Relaxed surfaces of Ta3RhGe2C (F-43m)

Miller indices refer to the conventional cell with roughly a = 11.7 Å. A slab's termination, or an adsorbate's site, needn't be the most stable one. Unless it was free, the lattice is the bulk crystal's, which may come from another functional.

A (111) slab (8 C, 16 Ge, 8 Rh and 24 Ta atoms), relaxed in r2SCAN with the first 21 atoms held:
56
Lattice="8.325 0 0 -4.1625 7.2097 0 0 0 27.5099" pbc="T T F"
Rh 4.163 0.674 11.801
Rh 2.665 3.268 11.801
Rh 5.66 3.268 11.801
Ta 0 3.012 11.982
Ta -1.554 5.704 11.982
Ta 1.554 5.704 11.982
Ge 0 0 12.266
Ge 2.247 1.297 13.195
Ge 6.078 1.297 13.195
Ge 4.163 4.615 13.195
C 0 4.806 13.263
Rh 4.163 2.403 14.247
Ta -1.547 3.913 14.549
Ta 1.547 3.913 14.549
Ta 0 6.592 14.549
Ge 0 1.741 14.728
Ge -2.655 6.339 14.728
Ge 2.655 6.339 14.728
Ta 2.609 1.506 16.242
Ta 5.716 1.506 16.242
Ta 4.163 4.197 16.242
Rh 0 4.806 7.591
Ge 2.681 1.548 7.818
Ge 5.644 1.548 7.818
Ge 4.163 4.114 7.818
Ta 0 1.644 7.964
Ta -2.739 6.388 7.964
Ta 2.739 6.388 7.964
Ta -1.597 3.884 9.35
Ta 1.597 3.884 9.35
Ta 0 6.651 9.35
C 0 2.4 9.904
C -2.084 6.01 9.904
C 2.084 6.01 9.904
Ge 4.163 2.403 10
Ta 1.581 0.913 10.358
Ta 6.744 0.913 10.358
Ta 4.163 5.385 10.358
C 4.163 0.004 16.675
C 2.085 3.603 16.675
C 6.24 3.603 16.675
Ge 0 0 16.857
Ta 0 3.03 17.061
Ta -1.539 5.695 17.061
Ta 1.539 5.695 17.061
Rh 1.484 0.857 18.573
Rh 6.841 0.857 18.573
Rh 4.163 5.496 18.573
Ta 4.163 0.596 18.808
Ta 2.597 3.307 18.808
Ta 5.728 3.307 18.808
Ge 0 4.806 19.131
C 4.163 2.403 19.746
Ge 0 2.396 19.898
Ge -2.087 6.011 19.898
Ge 2.087 6.011 19.898

A (311) slab (12 C, 24 Ge, 12 Rh and 36 Ta atoms), relaxed in r2SCAN with the first 31 atoms held:
84
Lattice="8.325 0 0 -4.1625 13.8055 0 0 0 26.3826" pbc="T T F"
Ta 1.554 3.916 11.042
Ta 6.771 3.916 11.042
Rh 0 8.433 11.089
Ge 4.163 8.093 11.833
Ta 0 10.977 11.942
Ta -2.616 12.694 11.926
Ta 2.616 12.694 11.926
Rh 2.665 1.707 12.084
Rh 5.66 1.707 12.084
Ta 0 1.573 12.367
Ge 4.163 3.565 12.633
C 0 3.765 12.598
C -2.081 10.668 12.598
C 2.081 10.668 12.598
Ta 0 5.953 12.838
Ge 2.655 5.821 13.118
Ge 5.67 5.821 13.118
Ta 4.163 10.363 13.245
Ta -1.554 8.635 13.267
Ta 1.554 8.635 13.267
Rh 0 13.254 13.361
Ge 4.163 12.896 14.097
Ta 1.547 3.621 14.157
Ta 6.778 3.621 14.157
Ge 2.247 0.677 14.267
Ge 6.078 0.677 14.267
C 0 7.53 14.373
Ge 4.163 7.63 14.55
Rh 4.163 2.158 14.639
Ta -1.554 11.446 14.592
Ta 1.554 11.446 14.592
Ge 0 5.851 7.395
Ta 2.433 5.073 8.547
Ta 5.892 5.073 8.547
Rh -1.521 7.729 8.55
Rh 1.521 7.729 8.55
Ta 0 3.279 8.64
C 2.151 2.973 8.919
C 6.174 2.973 8.919
Ge 0 9.765 8.964
Ta 4.163 7.829 9.169
C 4.163 9.87 9.165
Ge -1.446 12.167 9.385
Ge 1.446 12.167 9.385
Ta 4.163 12.002 9.531
Ta 1.511 1.053 9.732
Ta 6.814 1.053 9.732
Ta 4.163 2.756 9.783
Rh 0 5.669 9.854
Ge 4.163 5.258 10.467
Ta -2.488 9.909 10.529
Ta 2.488 9.909 10.529
Ge 4.163 0.104 10.814
Ge -1.895 6.944 10.763
Ge 1.895 6.944 10.763
C 4.163 13.763 10.817
Ta 4.163 4.77 15.449
Ta -1.488 6.423 15.514
Ta 1.488 6.423 15.514
Rh -2.683 9.27 15.632
Rh 2.683 9.27 15.632
Ta 0 9.141 15.867
C 2.068 4.37 16.076
C 6.257 4.37 16.076
Ge 4.163 11.362 16.073
C 0 11.378 16.152
Ta 0 13.563 16.213
Ta 0 3.94 16.595
Ta 2.682 2.392 16.882
Ta 5.643 2.392 16.882
Rh 4.163 7.14 17.072
Ge 0 1.457 17.343
Ta -1.691 11.049 17.457
Ta 1.691 11.049 17.457
Ge -2.166 13.664 17.707
Ge 2.166 13.664 17.707
C 4.163 3.679 17.828
Ge -1.904 8.051 17.752
Ge 1.904 8.051 17.752
Ta 2.605 5.182 17.905
Ta 5.72 5.182 17.905
Rh 4.163 9.818 17.909
Ge 0 5.699 18.51
Ge 0 9.486 18.907

A (311) slab (20 C, 40 Ge, 20 Rh and 60 Ta atoms), relaxed in r2SCAN with the first 31 atoms held:
140
Lattice="8.325 0 0 -4.1625 13.8055 0 0 0 33.4822" pbc="T T F"
Rh 4.163 2.158 14.639
Ta -1.554 11.446 14.592
Ta 1.554 11.446 14.592
Ge 0 1.818 15.383
Ta 4.163 4.702 15.491
Ta -1.547 6.419 15.476
Ta 1.547 6.419 15.476
Rh -2.665 9.237 15.634
Rh 2.665 9.237 15.634
Ta 0 9.103 15.917
C 2.081 4.393 16.148
C 6.244 4.393 16.148
C 0 11.295 16.148
Ge 4.163 11.096 16.183
Ta 0 13.483 16.388
Ge -2.655 13.351 16.668
Ge 2.655 13.351 16.668
Ta 2.609 2.36 16.816
Ta 5.716 2.36 16.816
Ta 0 4.087 16.795
Rh 4.163 6.979 16.911
Ge 0 6.621 17.647
Ta -1.547 11.151 17.707
Ta 1.547 11.151 17.707
Ge -2.247 8.208 17.817
Ge 2.247 8.208 17.817
C 4.163 1.255 17.923
Ge 0 1.355 18.099
Ta 2.609 5.171 18.142
Ta 5.716 5.171 18.142
Rh 4.163 9.689 18.188
Ge 0 5.88 7.466
Ta 0 3.341 8.75
Ta 2.419 5.129 8.651
Ta 5.906 5.129 8.651
Rh -1.532 7.774 8.655
Rh 1.532 7.774 8.655
Ge 0 9.829 8.847
C 2.147 3.039 9.015
C 6.178 3.039 9.015
Ta 4.163 7.912 9.138
C 4.163 9.957 9.099
Ge -1.478 12.251 9.36
Ge 1.478 12.251 9.36
Ta 4.163 12.066 9.451
Ta 1.525 1.076 9.747
Ta 6.8 1.076 9.747
Ta 4.163 2.835 9.867
Rh 0 5.68 9.926
Ta -2.484 10 10.471
Ta 2.484 10 10.471
Ge 4.163 0.241 10.63
Ge 4.163 5.372 10.567
C 4.163 13.758 10.796
Ge -1.849 6.977 10.886
Ge 1.849 6.977 10.886
Rh 0 8.591 10.989
Ta 1.643 3.961 11.193
Ta 6.682 3.961 11.193
Ge 4.163 8.263 11.769
Ta -2.642 12.657 11.936
Ta 2.642 12.657 11.936
Ta 0 10.995 11.985
Rh 2.571 1.572 12.147
Rh 5.754 1.572 12.147
Ta 0 1.573 12.351
Ge 4.163 3.415 12.593
C 0 3.751 12.642
C -2.083 10.65 12.573
C 2.083 10.65 12.573
Ta 0 5.942 12.874
Rh 0 13.255 13.048
Ge 2.711 5.76 13.144
Ge 5.614 5.76 13.144
Ta -1.583 8.624 13.226
Ta 1.583 8.624 13.226
Ta 4.163 10.352 13.254
Ge 4.163 12.883 14.118
Ta 1.553 3.597 14.18
Ta 6.772 3.597 14.18
Ge 2.35 0.538 14.334
Ge 5.975 0.538 14.334
C 0 7.552 14.361
Ge 4.163 7.638 14.538
Ta 2.61 0.17 19.009
Ta 5.715 0.17 19.009
Ta 4.163 12.305 19.006
Ge 0 9.383 19.052
Rh 1.504 2.953 19.211
Rh 6.821 2.953 19.211
Ta 4.163 2.851 19.433
Ge 0 4.845 19.694
C 4.163 5.024 19.713
C -2.088 11.944 19.663
C 2.088 11.944 19.663
Ta 4.163 7.229 19.963
Ge -1.512 7.132 20.255
Ge 1.512 7.132 20.255
Ta 0 11.711 20.304
Ta -2.593 9.908 20.363
Ta 2.593 9.908 20.363
Rh 0 0.859 20.533
Ge 4.163 0.547 21.24
Ta 2.62 4.884 21.259
Ta 5.705 4.884 21.259
Ge 2.106 2.096 21.516
Ge 6.219 2.096 21.516
C 4.163 8.849 21.491
Ta -2.652 12.738 21.606
Ta 2.652 12.738 21.606
Rh 0 3.473 21.708
Ge 0 8.708 22.035
Ta 0 6.036 22.635
Ta 2.676 7.729 22.653
Ta 5.649 7.729 22.653
Rh -1.461 10.565 22.672
Rh 1.461 10.565 22.672
Ta 4.163 10.448 22.983
Ge 0 12.633 23.068
C 2.107 5.67 23.187
C 6.218 5.67 23.187
C 4.163 12.684 23.216
Ta 0 1.064 23.304
Ta 4.163 5.262 23.709
Ta 1.499 3.682 23.963
Ta 6.826 3.682 23.963
Ge 4.163 2.778 24.461
Rh 0 8.496 24.461
Ta -2.463 12.38 24.514
Ta 2.463 12.38 24.514
Ge 2.16 1.167 24.824
Ge 6.165 1.167 24.824
C 0 4.961 24.914
Ge -2.278 9.423 24.85
Ge 2.278 9.423 24.85
Ta -1.549 6.459 25.045
Ta 1.549 6.459 25.045
Rh 0 11.217 24.99
Ge 4.163 7.068 25.578
Ge 4.163 10.87 26.016

A (110) slab (12 C, 24 Ge, 12 Rh and 36 Ta atoms), relaxed in r2SCAN with the first 36 atoms held:
84
Lattice="8.325 0 0 0 11.7733 0 0 0 28.5543" pbc="T T F"
Ta 1.554 8.83 11.669
Ta 6.771 8.83 11.669
Ge 4.163 7.241 12.03
C 4.163 1.472 12.196
C 0 7.358 12.196
Ge 0 1.355 12.362
Ta 2.609 2.943 12.723
Ta 5.716 2.943 12.723
Ta 1.547 5.887 12.73
Ta 6.778 5.887 12.73
Ge 4.163 9.896 12.77
Rh 0 10.714 12.779
Ta 4.163 0.746 14.277
Rh 1.498 1.059 14.277
Rh 6.827 1.059 14.277
Ta 0 3.699 14.277
C 2.081 4.415 14.277
C 6.244 4.415 14.277
Ta 4.163 5.141 14.277
Ge 2.655 7.764 14.277
Ge 5.67 7.764 14.277
Ta 0 8.074 14.277
Ge 1.916 10.419 14.277
Ge 6.409 10.419 14.277
Ta 2.609 2.943 15.831
Ta 5.716 2.943 15.831
Ta 1.547 5.887 15.824
Ta 6.778 5.887 15.824
Ge 4.163 9.896 15.785
Rh 0 10.714 15.775
Ge 0 1.355 16.193
C 4.163 1.472 16.358
C 0 7.358 16.358
Ge 4.163 7.241 16.524
Ta 1.554 8.83 16.886
Ta 6.771 8.83 16.886
Ge 4.163 9.909 7.454
Rh 0 10.86 7.693
Ge 4.163 7.536 8.169
C 0 7.61 8.279
Ta 1.555 8.909 8.596
Ta 6.77 8.909 8.596
Ta 2.752 11.724 8.801
Ta 5.573 11.724 8.801
Ge 1.427 1.923 9.898
Ge 6.898 1.923 9.898
Ge 2.132 4.518 10.113
Ge 6.193 4.518 10.113
Ta 0 6.63 10.059
Rh 2.669 6.959 10.111
Rh 5.656 6.959 10.111
Ta 0 11.122 10.117
Ta 4.163 2.11 10.207
Ta 4.163 9.515 10.222
C 2.097 10.309 10.191
C 6.228 10.309 10.191
Rh 4.163 4.836 11.499
Ge 0 4.005 11.573
Ta 2.574 0.033 11.737
Ta 5.751 0.033 11.737
Ta 2.574 0.033 16.817
Ta 5.751 0.033 16.817
Ge 0 4.005 16.981
Rh 4.163 4.836 17.055
Ta 4.163 2.11 18.348
Ta 4.163 9.515 18.332
Ge 2.132 4.518 18.441
Ge 6.193 4.518 18.441
Rh 2.669 6.959 18.443
Rh 5.656 6.959 18.443
C 2.097 10.309 18.363
C 6.228 10.309 18.363
Ta 0 11.122 18.437
Ta 0 6.63 18.496
Ge 1.427 1.923 18.656
Ge 6.898 1.923 18.656
Ta 2.752 11.724 19.753
Ta 5.573 11.724 19.753
Ta 1.555 8.909 19.958
Ta 6.77 8.909 19.958
C 0 7.61 20.275
Ge 4.163 7.536 20.386
Rh 0 10.86 20.861
Ge 4.163 9.909 21.1

A (331) slab (16 C, 32 Ge, 16 Rh and 48 Ta atoms), relaxed in r2SCAN with the first 51 atoms held:
112
Lattice="8.325 0 0 4.1625 18.1439 0 0 0 28.3922" pbc="T T F"
Ge 8.325 12.338 11.677
Ta 4.163 1.174 12
Ta 6.771 7.996 11.988
Ta 9.879 7.996 11.988
Ge 1.507 0.872 12.071
Ge 6.818 0.872 12.071
Rh 8.325 10.085 12.637
Ge 4.163 6.533 12.705
Ta 4.163 16.463 12.673
C 8.325 6.685 12.839
Ge 4.163 9.286 12.816
C 6.244 15.757 12.839
C 10.406 15.757 12.839
Rh 4.163 4.087 12.852
Ge 8.325 3.293 13.049
Ta 8.325 15.06 13.003
Rh 6.827 12.49 13.609
Rh 9.823 12.49 13.609
Ta 1.547 5.375 13.697
Ta 6.778 5.375 13.697
Ta 4.163 12.185 13.681
Ta 6.778 17.544 14.007
Ta 9.872 17.544 14.007
C 4.163 0.955 14.19
Ge 6.409 10.141 14.163
Ge 10.241 10.141 14.163
Ge 8.325 0.879 14.378
Ta 2.609 2.508 14.365
Ta 5.716 2.508 14.365
Ta 8.325 7.859 14.701
Ta 5.716 14.681 14.689
Ta 10.934 14.681 14.689
Ge 2.655 7.557 14.772
Ge 5.67 7.557 14.772
Rh 4.163 16.769 15.338
Ta 4.163 5.004 15.374
Ge 8.325 13.217 15.406
C 2.081 4.297 15.54
C 6.244 4.297 15.54
C 4.163 13.369 15.54
Ge 8.325 15.971 15.517
Rh 8.325 10.772 15.553
Ta 8.325 3.601 15.704
Ge 4.163 9.978 15.75
Rh 1.498 1.031 16.31
Rh 6.827 1.031 16.31
Ta 4.163 0.726 16.382
Ta 5.709 12.059 16.398
Ta 10.941 12.059 16.398
Ta 1.547 6.085 16.708
Ta 6.778 6.085 16.708
Ge 4.163 8.18 7.635
Rh 8.325 9.106 7.648
Ta 2.7 10.214 8.545
Ta 5.625 10.214 8.546
Ge 4.162 5.994 8.844
C 8.325 6.08 8.967
Ta 6.772 7.415 8.984
Ta 9.878 7.415 8.983
Ge 6.84 12.459 9.323
Ge 9.809 12.459 9.323
Ta 4.162 12.49 9.461
Ta 8.325 9.983 9.938
C 6.243 9.136 10.22
C 10.406 9.136 10.22
Ge 8.324 14.774 10.178
Rh 4.163 15.543 10.286
Ta 4.162 8.372 10.408
Ta 8.325 5.512 10.928
Rh 2.686 5.853 10.882
Rh 5.638 5.854 10.881
Ta 6.922 16.85 11.174
Ta 9.727 16.849 11.174
Ta 2.592 10.892 11.423
Ta 5.732 10.892 11.423
Ge 2.152 3.492 11.465
Ge 6.173 3.493 11.465
C 4.162 12.443 11.535
Ta 5.765 14.005 11.561
Ta 10.884 14.004 11.561
Ge 6.166 16.766 16.831
Ge 10.482 16.766 16.829
C 8.325 7.624 16.912
Ta 6.733 9.136 17.015
Ta 9.919 9.136 17.015
Ge 4.165 7.534 17.121
Ta 2.594 3.225 17.415
Ta 5.731 3.225 17.415
Ta 4.163 14.428 17.358
Ge 6.942 14.327 17.741
Ge 9.709 14.326 17.741
C 4.163 2.034 17.942
Rh 4.163 5.317 18.042
Ge 8.325 1.962 18.099
Ta 8.326 11.671 18.051
C 6.227 10.904 18.187
C 10.425 10.904 18.187
Ge 8.325 4.483 18.281
Ta 4.163 10.112 18.333
Rh 2.664 7.661 19.039
Rh 5.663 7.662 19.041
Ta 8.326 7.393 19.116
Ta 5.583 12.625 19.196
Ta 11.069 12.625 19.196
Ge 2.081 5.273 19.467
Ge 6.244 5.274 19.466
Ta 6.745 9.906 20.05
Ta 9.907 9.905 20.05
Rh 8.326 12.045 20.433
C 8.326 8.748 20.64
Ge 4.162 8.69 20.791
Ge 4.163 11.174 20.927

A (211) slab (20 C, 40 Ge, 20 Rh and 60 Ta atoms), relaxed in r2SCAN with the first 70 atoms held:
140
Lattice="8.325 0 0 0 20.392 0 0 0 29.3648" pbc="T T F"
Ge 0 19.61 11.831
Ta 0 16.563 12.248
Ge 0 4.483 12.302
Ta 0 11.459 12.256
Ta 2.609 2.968 12.536
Ta 5.716 2.968 12.536
Ge 2.655 11.28 12.51
Ge 5.67 11.28 12.51
Ta 2.616 18.256 12.532
Ta 5.709 18.256 12.532
Ge 2.247 6.015 12.745
Ge 6.078 6.015 12.745
C 2.081 16.144 12.841
C 6.244 16.144 12.841
Ta 1.547 8.933 13.149
Ta 6.778 8.933 13.149
Ta 1.554 14.025 13.145
Ta 6.771 14.025 13.145
Rh 1.498 0.611 13.178
Rh 6.827 0.611 13.178
Ta 4.163 0.431 13.433
Rh 4.163 7.409 13.369
Ta 4.163 15.73 13.425
Ge 0 2.346 14.042
C 4.163 2.549 14.042
Ge 0 6.944 14.042
C 0 12.745 14.042
Rh 0 18.558 14.042
Ge 4.163 12.813 14.234
Ta 4.163 4.662 14.66
Ta 4.163 9.765 14.651
Ge 4.163 18.077 14.705
Ge 1.507 4.483 14.913
Ge 6.818 4.483 14.913
Ta 1.547 11.459 14.935
Ta 6.778 11.459 14.935
Ta 1.554 16.563 14.94
Ta 6.771 16.563 14.94
Ge 1.916 19.61 15.148
Ge 6.409 19.61 15.148
C 2.081 9.346 15.244
C 6.244 9.346 15.244
Ta 2.609 7.228 15.549
Ta 5.716 7.228 15.549
Ta 2.616 2.136 15.553
Ta 5.709 2.136 15.553
Rh 2.665 14.206 15.581
Rh 5.66 14.206 15.581
Rh 0 0.611 15.772
Ta 0 8.933 15.828
Ta 0 14.025 15.837
Ge 4.163 0.147 16.446
C 4.163 5.948 16.446
Rh 4.163 11.76 16.446
Ge 4.163 15.941 16.446
C 0 16.144 16.446
Ge 0 6.015 16.637
Ta 0 2.968 17.055
Ge 0 11.28 17.108
Ta 0 18.256 17.063
Ta 2.616 4.662 17.339
Ta 5.709 4.662 17.339
Ta 2.609 9.765 17.343
Ta 5.716 9.765 17.343
Ge 2.655 18.077 17.316
Ge 5.67 18.077 17.316
C 2.081 2.549 17.647
C 6.244 2.549 17.647
Ge 2.247 12.813 17.552
Ge 6.078 12.813 17.552
Ge 2.692 4.389 7.575
Ge 5.633 4.389 7.575
Ta 0 4.439 7.787
Ta 1.595 6.836 8.539
Ta 6.73 6.836 8.539
Ta 1.435 2.177 8.551
Ta 6.89 2.177 8.551
Rh 4.163 0.621 8.652
Ge 0 0.012 9.2
Ge 4.163 5.914 9.194
C 0 5.845 9.403
Rh 0 11.574 9.395
Ta 4.163 2.86 9.809
Ge 1.45 17.996 9.975
Ge 6.875 17.996 9.975
Ta 4.163 18.076 10.071
Ta 1.63 4.664 10.208
Ta 6.695 4.664 10.208
Ge 1.932 12.853 10.283
Ge 6.393 12.853 10.283
Ta 1.548 9.817 10.394
Ta 6.777 9.817 10.394
C 2.08 2.488 10.498
C 6.245 2.488 10.498
Ta 2.564 0.285 10.643
Ta 5.761 0.285 10.643
Rh 2.74 7.453 10.67
Rh 5.585 7.453 10.67
Rh 0 14.224 10.938
Ta 2.658 15.748 10.867
Ta 5.667 15.748 10.867
Ta 0 2.085 11.136
Ta 0 7.12 11.18
Rh 4.163 4.969 11.546
Ge 4.163 13.621 11.49
Ge 4.163 9.288 11.582
C 4.163 19.52 11.634
C 0 9.292 11.679
Ta 1.571 0.463 17.924
Ta 6.754 0.463 17.924
Ta 1.556 15.629 17.917
Ta 6.769 15.629 17.917
Rh 1.475 7.429 17.951
Rh 6.85 7.429 17.951
Rh 4.163 14.23 18.095
Ta 4.163 2.169 18.175
Ta 4.163 7.207 18.269
C 4.163 9.225 18.544
Ge 0 9.318 18.724
Rh 0 4.992 18.843
C 0 19.55 18.777
Ge 0 13.588 18.887
Ta 4.163 16.665 19.201
Ge 4.163 4.523 19.59
Ta 1.604 18.317 19.705
Ta 6.721 18.317 19.705
Ta 1.552 2.975 19.764
Ta 6.773 2.975 19.764
C 2.068 16.245 19.849
C 6.257 16.245 19.849
Ge 2.077 5.926 19.886
Ge 6.248 5.926 19.886
Rh 2.747 0.528 20.139
Rh 5.578 0.528 20.139
Ta 0 16.021 20.372
Ge 4.163 18.967 20.386
Ta 0 0.403 20.536
C 0 2.422 20.95
Ge 4.163 2.449 21.019
Ge 0 18.378 21.816

A (100) slab (8 C, 16 Ge, 8 Rh and 24 Ta atoms), relaxed in r2SCAN:
56
Lattice="8.325 0 0 0 8.325 0 0 0 26.6733" pbc="T T F"
Ta 5.721 1.679 7.878
Ta 2.604 6.646 7.878
Ge 6.816 4.09 8.28
Ge 1.509 4.235 8.28
Ta 4.163 4.163 8.618
C 4.08 1.989 8.962
Ge 0.013 2.08 9.035
Ge 8.312 6.245 9.035
C 4.245 6.336 8.962
Rh 1.401 0.029 9.163
Rh 6.924 8.296 9.163
Ta 4.163 0 9.913
Ta 2.529 2.6 10.311
Ta 5.796 5.725 10.311
Ta 5.767 2.583 10.462
Ta 2.558 5.742 10.462
Ta 0 4.163 11.184
Ge 1.947 0.01 11.538
Rh 0.001 1.464 11.521
Rh 8.324 6.861 11.521
Ge 6.378 8.315 11.538
C 2.064 4.135 11.86
C 6.261 4.19 11.86
Ge 4.099 1.56 12.328
Ge 4.226 6.765 12.328
Ta 4.163 4.163 12.562
Ta 1.569 2.587 13.319
Ta 6.756 5.738 13.319
Ta 6.75 2.594 13.354
Ta 1.575 5.731 13.354
Ta 0 0 14.111
Ge 5.722 0.064 14.345
Ge 2.603 8.261 14.345
C 8.297 2.099 14.813
C 0.028 6.226 14.813
Ge 4.173 2.215 15.136
Ge 4.152 6.11 15.136
Rh 2.698 4.164 15.152
Rh 5.627 4.161 15.152
Ta 0 4.163 15.49
Ta 1.579 1.605 16.211
Ta 6.746 6.72 16.211
Ta 6.762 1.633 16.362
Ta 1.563 6.692 16.362
Ta 4.163 0 16.761
Rh 4.192 2.762 17.51
Rh 4.133 5.563 17.51
Ge 6.243 4.149 17.639
Ge 2.082 4.176 17.639
C 6.151 0.082 17.711
C 2.174 8.243 17.711
Ta 0 0 18.056
Ge 0.072 2.653 18.393
Ge 8.253 5.672 18.393
Ta 2.484 1.559 18.795
Ta 5.841 6.766 18.795
